Relaxed structures from a DFT study of randomly placed Si vacancies in NiSi (Pnma); 6.2 per 100 lattice sites, or 12% of the Si sites

They can include metastable forms, forms that only their symmetry keeps from distorting, and reference structures, such as a clean host or a free molecule. Many lattices were held, and may come from another functional. Learned potentials proposed many of the starting structures, and made any amorphous part.

A periodic cell (96 Ni and 84 Si atoms), relaxed in PBEsol with the lattice free:
180
Lattice="-0.0056 5.8846 -11.6718 -10.5201 -5.889 -5.8428 -10.5268 5.9015 5.8403" pbc="T T T"
Ni -10.483 -0.701 -15.551
Si -12.107 0.808 -14.917
Si -14.161 2.307 -14.248
Ni -15.8 3.738 -13.527
Ni -5.188 3.759 -13.457
Ni -10.447 0.714 -13.368
Ni -10.443 3.711 -13.391
Ni -13.168 3.712 -12.757
Ni -13.203 0.849 -12.738
Ni -7.855 0.859 -12.738
Ni -7.851 3.628 -12.718
Si -6.27 5.167 -12.055
Si -11.536 -0.744 -12.048
Si -11.507 2.247 -12.038
Si -6.178 2.268 -12.035
Si -11.499 5.156 -12.011
Si -16.56 3.889 -11.403
Si -9.553 0.757 -11.266
Si -15 1.063 -11.283
Si -4.206 3.758 -11.298
Si -9.611 -2.351 -11.192
Si -9.553 3.72 -11.244
Ni -13.222 -0.667 -10.561
Ni -7.965 -0.78 -10.511
Ni -13.177 2.219 -10.52
Ni -7.909 2.25 -10.516
Ni -18.428 5.185 -10.509
Ni -7.93 5.222 -10.507
Ni -13.168 5.292 -10.508
Ni -2.627 5.283 -10.486
Ni -5.314 5.217 -9.862
Ni -10.564 -0.747 -9.844
Ni -10.554 2.24 -9.811
Ni -5.274 2.247 -9.836
Ni -15.868 2.481 -9.787
Ni -10.55 5.264 -9.822
Ni -15.886 5.209 -9.721
Si -12.187 -2.342 -9.199
Si -12.218 3.764 -9.159
Si -12.195 0.742 -9.122
Si -6.949 0.711 -9.131
Si -6.9 3.734 -9.087
Si -1.679 3.697 -9.134
Si -17.523 6.694 -9.074
Si -12.288 6.824 -9.055
Si -6.946 6.761 -9.098
Si -14.13 -0.814 -8.376
Si -3.478 2.068 -8.417
Si -14.135 2.278 -8.379
Si -8.886 -0.863 -8.326
Si -8.863 2.251 -8.33
Si -19.267 5.13 -8.294
Si -3.608 5.207 -8.335
Si -14.139 5.263 -8.338
Si -8.852 5.266 -8.31
Si -8.894 8.259 -8.307
Ni -10.48 -2.462 -7.687
Ni -15.744 0.755 -7.684
Ni -10.527 9.754 -7.653
Ni -10.473 0.716 -7.632
Ni -5.288 0.709 -7.623
Ni -5.174 3.622 -7.624
Ni -15.768 3.715 -7.56
Ni -10.516 3.786 -7.631
Ni -15.795 6.654 -7.581
Ni -10.507 6.727 -7.627
Ni -5.216 6.753 -7.647
Ni -7.892 -2.421 -7.007
Ni -13.047 -2.343 -7.019
Ni -13.086 0.717 -6.959
Ni -7.839 9.776 -6.96
Ni -7.883 0.712 -6.947
Ni -2.627 3.64 -6.942
Ni -13.075 3.717 -6.939
Ni -7.844 3.734 -6.931
Ni -7.822 6.748 -6.948
Ni -13.103 6.759 -6.91
Ni -13.064 9.723 -6.934
Ni -18.468 3.586 -6.824
Si -11.432 -0.898 -6.296
Si -6.3 -0.854 -6.229
Si -16.76 2.183 -6.184
Si -11.457 2.222 -6.231
Si -6.24 2.205 -6.167
Si -16.862 5.154 -6.244
Si -6.161 5.239 -6.233
Si -11.509 5.304 -6.157
Si -11.48 8.266 -6.193
Si -14.77 -2.262 -5.583
Si -9.728 -5.165 -5.497
Si -9.668 -2.503 -5.529
Si -14.766 0.7 -5.459
Si -14.799 3.695 -5.464
Si -9.577 3.785 -5.459
Si -14.843 6.664 -5.468
Si -9.63 9.827 -5.538
Si -4.336 0.61 -5.423
Si -9.508 0.687 -5.402
Si -4.285 3.664 -5.383
Si -9.433 6.806 -5.367
Ni -7.884 -3.745 -4.814
Ni -13.088 -0.878 -4.758
Ni -7.879 5.157 -4.781
Ni -13.161 -3.683 -4.714
Ni -7.983 -0.986 -4.726
Ni -18.529 1.973 -4.735
Ni -2.707 2.079 -4.736
Ni -13.136 2.227 -4.722
Ni -7.972 2.334 -4.744
Ni -13.249 5.216 -4.742
Ni -13.2 8.114 -4.731
Ni -7.866 8.443 -4.724
Ni -10.501 -0.87 -4.062
Ni -15.761 -0.807 -4.148
Ni -0.121 1.988 -4.06
Ni -15.769 2.188 -4.073
Ni -10.558 2.237 -4.052
Ni -5.277 5.222 -4.075
Ni -10.53 5.26 -4.066
Ni -10.514 8.304 -4.071
Ni -5.386 -0.852 -4.002
Ni -5.299 2.132 -4.046
Ni -15.858 5.13 -4.029
Ni -10.31 -3.757 -3.798
Si -7.012 0.737 -3.413
Si -17.498 3.484 -3.359
Si -6.886 6.767 -3.45
Si -12.138 0.675 -3.34
Si -12.173 3.828 -3.302
Si -6.96 -2.471 -3.195
Si -12.075 -2.336 -3.249
Si -8.732 5.166 -2.662
Si -14.128 -0.772 -2.595
Si -3.515 -0.647 -2.595
Si -19.403 1.941 -2.599
Si -3.537 2.047 -2.571
Si -8.82 2.349 -2.596
Si -14.081 5.237 -2.588
Si -8.805 8.177 -2.608
Si -8.797 -0.849 -2.536
Si -14.133 2.154 -2.529
Ni -15.776 0.615 -1.862
Ni -5.332 0.73 -1.856
Ni -5.244 3.602 -1.876
Ni -15.78 3.655 -1.854
Ni -10.461 3.842 -1.858
Ni -10.446 6.64 -1.922
Ni -10.436 0.707 -1.831
Ni -10.52 9.53 -1.729
Ni -7.907 0.786 -1.155
Ni -13.143 3.715 -1.188
Ni -7.845 6.648 -1.16
Ni -13.098 0.667 -1.143
Ni -2.503 0.713 -1.093
Ni -7.934 3.734 -1.085
Ni -18.403 0.678 -1.023
Ni -13.208 6.57 -1.049
Si -11.487 2.306 -0.503
Si -16.694 2.071 -0.408
Si -6.291 2.248 -0.417
Si -6.222 5.134 -0.443
Si -11.546 7.921 -0.404
Si -9.719 6.435 0.219
Si -14.934 0.497 0.284
Si -4.261 0.779 0.313
Si -9.684 3.846 0.329
Si -9.565 0.83 0.376
Si -14.776 3.657 0.379
Ni -13.16 2.164 0.973
Ni -7.973 2.347 1.128
Ni -13.167 5.155 1.094
Ni -7.942 5.208 1.052
Ni -15.735 2.124 1.755
Ni -10.563 2.312 1.786
Ni -5.348 2.28 1.755
Ni -10.649 5.141 1.86
Si -12.316 3.671 2.569
Si -6.95 3.87 2.565
Si -8.867 5.325 3.219
Ni -10.647 6.568 4.101

A periodic cell (96 Ni and 84 Si atoms), relaxed in PBEsol with the lattice free:
180
Lattice="-0.025 0.0031 -11.6754 -10.5648 -8.8264 -0.0206 -10.5556 8.8162 -0.0251" pbc="T T T"
Ni -6.531 1.849 -11.483
Si -20.161 0.744 -11.374
Si -14.976 0.704 -11.351
Si -14.904 3.7 -11.362
Si -9.562 -5.068 -11.332
Si -14.933 -2.345 -11.328
Si -9.502 -1.942 -11.254
Si -4.331 0.912 -11.341
Si -4.385 3.536 -11.336
Si -4.408 -2.026 -11.231
Si -9.599 6.444 -11.235
Si -8.793 2.361 -11.046
Ni -7.969 -6.619 -10.556
Ni -13.222 -3.711 -10.575
Ni -7.991 -3.607 -10.631
Ni -18.557 -0.758 -10.621
Ni -13.308 -0.715 -10.564
Ni -2.666 -0.629 -10.56
Ni -8.169 -0.029 -10.623
Ni -13.344 2.122 -10.577
Ni -8.103 4.805 -10.644
Ni -13.262 5.143 -10.602
Ni -13.145 -6.581 -10.528
Ni -10.554 -6.593 -9.868
Ni -15.935 -3.849 -9.933
Ni -10.515 -3.562 -9.887
Ni -5.342 -3.63 -9.916
Ni -15.976 -0.819 -9.944
Ni -10.646 -0.582 -9.852
Ni -5.46 -0.416 -9.888
Ni -10.681 2.125 -9.857
Ni -15.959 2.223 -9.936
Ni -10.644 4.938 -9.884
Ni -10.553 8.099 -9.9
Ni -5.087 2.25 -9.641
Si -17.626 -2.448 -9.312
Si -6.971 -5.024 -9.173
Si -12.323 3.578 -9.15
Si -12.19 6.606 -9.22
Si -12.154 -5.091 -9.069
Si -12.207 -2.168 -9.148
Si -17.544 0.689 -9.128
Si -7.054 1.332 -9.082
Si -12.325 0.745 -9.048
Si -1.645 0.766 -9.039
Si -8.712 -3.43 -8.454
Si -8.776 -0.548 -8.516
Si -8.84 4.759 -8.506
Si -14.218 5.214 -8.453
Si -14.242 -3.661 -8.432
Si -14.282 -0.855 -8.412
Si -19.426 -0.817 -8.368
Si -3.729 -0.735 -8.428
Si -8.883 -6.572 -8.319
Si -14.388 2.141 -8.317
Si -3.515 2.263 -8.146
Ni -15.969 -2.279 -7.82
Ni -10.374 -4.955 -7.707
Ni -5.343 -2.217 -7.69
Ni -10.468 -2.114 -7.678
Ni -10.6 3.587 -7.681
Ni -15.855 3.826 -7.684
Ni -10.498 6.524 -7.723
Ni -10.461 -8.094 -7.643
Ni -15.899 0.525 -7.603
Ni -10.56 0.663 -7.62
Ni -5.27 0.773 -7.601
Ni -5.294 3.77 -7.58
Ni -7.943 6.374 -7.085
Ni -13.125 -4.977 -6.959
Ni -7.843 -5.043 -7.033
Ni -13.213 -2.234 -6.993
Ni -2.614 -2.161 -6.995
Ni -7.923 -1.975 -7.009
Ni -18.471 0.703 -6.968
Ni -13.302 3.668 -6.999
Ni -13.362 0.62 -6.904
Ni -2.611 0.612 -6.921
Ni -7.859 0.851 -6.947
Ni -7.852 3.626 -6.874
Si -11.67 2.136 -6.287
Si -16.818 2.218 -6.333
Si -11.564 5.101 -6.325
Si -11.486 -3.63 -6.204
Si -11.611 -0.792 -6.197
Si -6.236 -0.738 -6.225
Si -0.936 -0.733 -6.223
Si -6.201 2.259 -6.168
Si -16.74 -3.496 -6.103
Si -4.449 -2.328 -5.573
Si -9.636 3.602 -5.56
Si -9.553 -5.062 -5.527
Si -14.864 -5.023 -5.496
Si -9.522 -2.231 -5.477
Si -9.625 0.708 -5.491
Si -15.06 3.858 -5.529
Si -9.596 6.569 -5.544
Si -9.66 -8.005 -5.43
Si -15.09 0.56 -5.389
Si -4.246 0.762 -5.387
Ni -7.767 -3.604 -4.963
Ni -13.232 5.164 -4.875
Ni -13.231 -3.646 -4.803
Ni -18.539 -0.827 -4.782
Ni -13.411 2.253 -4.8
Ni -7.926 -6.545 -4.749
Ni -13.185 -6.442 -4.74
Ni -13.357 -0.911 -4.722
Ni -2.688 -0.855 -4.726
Ni -7.926 -0.724 -4.716
Ni -7.962 2.19 -4.731
Ni -8.026 5.101 -4.736
Ni -10.761 2.215 -4.122
Ni -15.941 2.356 -4.066
Ni -10.644 5.102 -4.099
Ni -10.53 -6.433 -3.989
Ni -15.858 -3.678 -3.998
Ni -10.518 -3.643 -4.015
Ni -15.896 -1.012 -4.022
Ni -10.655 -0.823 -4.049
Ni -5.312 -0.805 -4.034
Ni -5.284 2.262 -4.015
Ni -10.653 7.961 -4.044
Ni -5.149 -3.591 -3.856
Si -17.438 0.66 -3.485
Si -12.391 0.676 -3.433
Si -1.63 0.8 -3.43
Si -12.253 -4.958 -3.256
Si -7.003 -4.911 -3.313
Si -17.56 -2.311 -3.296
Si -7.008 -2.317 -3.262
Si -6.926 0.747 -3.256
Si -6.935 3.681 -3.279
Si -12.432 3.76 -3.309
Si -12.317 -2.347 -3.219
Si -12.369 6.446 -3.238
Si -9.014 2.19 -2.676
Si -19.483 -0.8 -2.62
Si -8.928 -0.78 -2.577
Si -14.245 2.265 -2.57
Si -3.534 2.33 -2.561
Si -8.834 -6.501 -2.548
Si -14.259 -0.92 -2.544
Si -3.583 -0.792 -2.53
Si -8.973 5.024 -2.535
Ni -10.691 0.741 -1.965
Ni -10.526 -8.078 -1.855
Ni -15.857 0.741 -1.861
Ni -5.144 0.773 -1.853
Ni -10.666 3.569 -1.921
Ni -10.491 -5.071 -1.788
Ni -15.859 -2.389 -1.766
Ni -10.565 -2.097 -1.772
Ni -15.841 3.709 -1.806
Ni -10.567 6.533 -1.822
Ni -5.316 -2.002 -1.73
Ni -5.327 3.428 -1.726
Ni -7.859 -5.004 -1.159
Ni -18.455 0.685 -1.213
Ni -13.237 0.712 -1.18
Ni -8.114 0.805 -1.245
Ni -2.561 0.758 -1.153
Ni -7.984 3.528 -1.164
Ni -13.141 -5.061 -1.09
Ni -7.874 -2.145 -1.099
Ni -13.125 3.589 -1.089
Ni -7.944 6.529 -1.119
Ni -13.156 6.566 -1.061
Ni -13.133 -2.184 -1.036
Si -16.836 -0.822 -0.471
Si -16.882 2.244 -0.472
Si -11.518 -6.55 -0.434
Si -11.461 -3.595 -0.366
Si -6.223 -3.563 -0.388
Si -0.955 -0.764 -0.388
Si -6.394 -0.513 -0.353
Si -6.323 4.913 -0.375
Si -11.481 5.003 -0.362
Si -11.492 -0.611 -0.329
Si -11.414 2.13 -0.291

A periodic cell (96 Ni and 84 Si atoms), relaxed in PBEsol with the lattice free:
180
Lattice="5.2556 0.015 -11.5213 10.4551 5.914 5.7255 5.3044 -11.9805 0.0413" pbc="T T T"
Si 6.17 -2.019 -11.189
Ni 7.897 -6.763 -10.386
Ni 7.811 -3.58 -10.423
Ni 5.19 -0.505 -9.897
Ni 10.471 -9.856 -9.711
Ni 10.545 -6.695 -9.692
Ni 10.379 -3.601 -9.735
Si 14.06 -8.294 -9.078
Si 8.923 -8.278 -9.01
Si 8.846 -5.156 -9.049
Si 8.735 -2.022 -8.963
Si 8.884 0.699 -9.023
Si 12.325 -3.539 -8.456
Si 12.216 -9.914 -8.297
Si 6.976 -6.729 -8.258
Si 12.314 -0.845 -8.265
Si 12.276 -6.651 -8.198
Si 6.942 -3.65 -8.198
Ni 15.955 -5.507 -7.687
Ni 15.838 -8.192 -7.575
Ni 10.612 -5.099 -7.601
Ni 10.655 0.707 -7.597
Ni 10.608 -8.301 -7.524
Ni 10.52 -2.255 -7.523
Ni 5.37 -2.159 -7.528
Ni 5.293 0.706 -7.549
Ni 13.097 3.403 -7.038
Ni 13.161 -8.319 -6.893
Ni 13.275 -5.02 -6.914
Ni 15.316 -3.275 -6.875
Ni 7.976 0.711 -6.872
Ni 7.971 -8.208 -6.819
Ni 7.898 -5.257 -6.825
Ni 7.978 -2.155 -6.814
Ni 13.265 0.638 -6.846
Ni 13.01 -2.326 -6.735
Si 14.743 -6.713 -6.264
Si 9.568 2.227 -6.253
Si 14.586 5.199 -6.35
Si 9.633 -6.695 -6.204
Si 14.78 -1.052 -6.231
Si 14.847 2.162 -6.238
Si 9.527 -9.814 -6.128
Si 9.509 -3.729 -6.134
Si 4.281 -0.754 -6.117
Si 9.594 -0.687 -6.121
Si 16.591 -5.08 -5.578
Si 6.239 0.726 -5.458
Si 11.462 3.716 -5.496
Si 6.261 -8.224 -5.35
Si 11.539 -5.179 -5.435
Si 16.724 0.66 -5.418
Si 11.529 0.771 -5.426
Si 11.52 -8.28 -5.345
Si 6.179 -5.282 -5.278
Si 16.733 -2.397 -5.343
Si 6.307 -2.176 -5.331
Si 11.423 -2.244 -5.224
Ni 7.916 -6.73 -4.659
Ni 13.117 -6.712 -4.706
Ni 18.269 -6.699 -4.71
Ni 13.184 -3.768 -4.671
Ni 2.537 -0.745 -4.681
Ni 7.851 2.206 -4.726
Ni 13.154 2.248 -4.707
Ni 7.799 -9.861 -4.645
Ni 18.369 -3.882 -4.621
Ni 7.836 -3.814 -4.625
Ni 13.112 -0.765 -4.632
Ni 7.887 -0.615 -4.63
Ni 15.724 -6.681 -4.072
Ni 10.434 2.223 -4.072
Ni 10.505 -6.723 -3.992
Ni 10.408 -3.832 -3.951
Ni 15.714 -0.796 -3.989
Ni 10.433 -0.618 -3.96
Ni 15.744 2.208 -4.035
Ni 10.541 -9.799 -3.946
Ni 5.143 -6.851 -3.9
Ni 15.742 -3.811 -3.904
Ni 5.237 -3.687 -3.93
Ni 5.329 -0.687 -3.91
Si 14.185 3.833 -3.362
Si 8.856 -8.325 -3.269
Si 14.145 -8.241 -3.304
Si 14.073 -2.273 -3.257
Si 3.595 -2.154 -3.259
Si 8.848 -2.197 -3.29
Si 14.081 0.741 -3.261
Si 8.836 -5.285 -3.164
Si 14.096 -5.281 -3.219
Si 19.297 -5.344 -3.158
Si 3.594 0.698 -3.233
Si 12.167 -3.795 -2.551
Si 7.08 2.169 -2.573
Si 12.127 2.292 -2.579
Si 6.823 -9.92 -2.459
Si 17.398 -6.854 -2.539
Si 6.901 -6.826 -2.448
Si 12.146 -6.781 -2.423
Si 17.33 -3.876 -2.374
Si 6.932 -3.752 -2.428
Si 12.038 -0.668 -2.405
Si 7.151 -0.553 -2.428
Ni 10.483 3.751 -1.856
Ni 10.583 -8.385 -1.762
Ni 5.244 -5.26 -1.789
Ni 10.539 -2.355 -1.813
Ni 5.349 -2.152 -1.803
Ni 15.769 -2.226 -1.784
Ni 15.776 0.681 -1.762
Ni 5.402 0.819 -1.77
Ni 5.294 -8.342 -1.73
Ni 15.74 -5.517 -1.688
Ni 10.551 -5.179 -1.711
Ni 10.484 0.998 -1.663
Ni 2.63 0.648 -1.15
Ni 7.919 -8.368 -1.067
Ni 13.272 -8.263 -1.098
Ni 7.912 -5.306 -1.091
Ni 13.108 -5.246 -1.104
Ni 13.088 -2.298 -1.136
Ni 7.972 -2.249 -1.134
Ni 2.667 -2.062 -1.124
Ni 13.143 0.839 -1.082
Ni 13.108 3.707 -1.137
Ni 18.267 -5.419 -1.007
Ni 8.037 0.978 -0.926
Si 4.208 -3.691 -0.457
Si 9.56 -0.739 -0.475
Si 9.579 -6.757 -0.394
Si 14.788 -3.865 -0.434
Si 14.682 -0.799 -0.37
Si 4.392 -0.65 -0.36
Si 14.782 2.293 -0.388
Si 9.594 -9.838 -0.253
Si 4.384 -6.788 -0.331
Si 9.727 2.626 -0.09
Si 11.271 -2.432 0.349
Si 6.275 -2.289 0.336
Si 11.597 -8.203 0.405
Si 6.249 -5.117 0.429
Si 6.258 -8.341 0.48
Si 11.388 -5.145 0.511
Si 11.483 0.738 0.462
Si 16.418 -5.548 0.561
Si 6.49 0.88 0.645
Ni 13.105 -3.765 1.012
Ni 7.995 -3.704 0.986
Ni 2.63 -0.683 1.012
Ni 7.79 -9.933 1.089
Ni 7.861 -6.66 1.109
Ni 13.196 -6.617 1.06
Ni 13.005 -1.004 1.078
Ni 7.906 -0.907 1.093
Ni 13.071 2.26 1.119
Ni 8.02 2.713 1.415
Ni 10.319 4.513 1.37
Ni 15.646 -3.697 1.729
Ni 10.431 -0.774 1.718
Ni 10.477 -6.84 1.773
Ni 5.324 -0.789 1.79
Ni 5.284 2.324 1.829
Ni 10.479 2.1 1.94
Ni 10.716 -3.58 2.162
Si 13.955 0.599 2.421
Si 8.996 -5.072 2.467
Si 8.759 0.772 2.469
Si 13.875 -2.481 2.641
Si 11.907 5.17 3.059
Si 12.464 -6.919 3.159
Si 12.188 2.153 3.349
Ni 15.421 -5.466 3.516
Si 11.464 -1.706 3.512
Ni 10.426 3.683 3.891
Ni 10.576 0.516 3.968
Ni 13.1 -5.19 4.568
Ni 13.159 0.493 4.633
Ni 13.263 -2.412 4.793
Si 14.909 -4.107 5.365
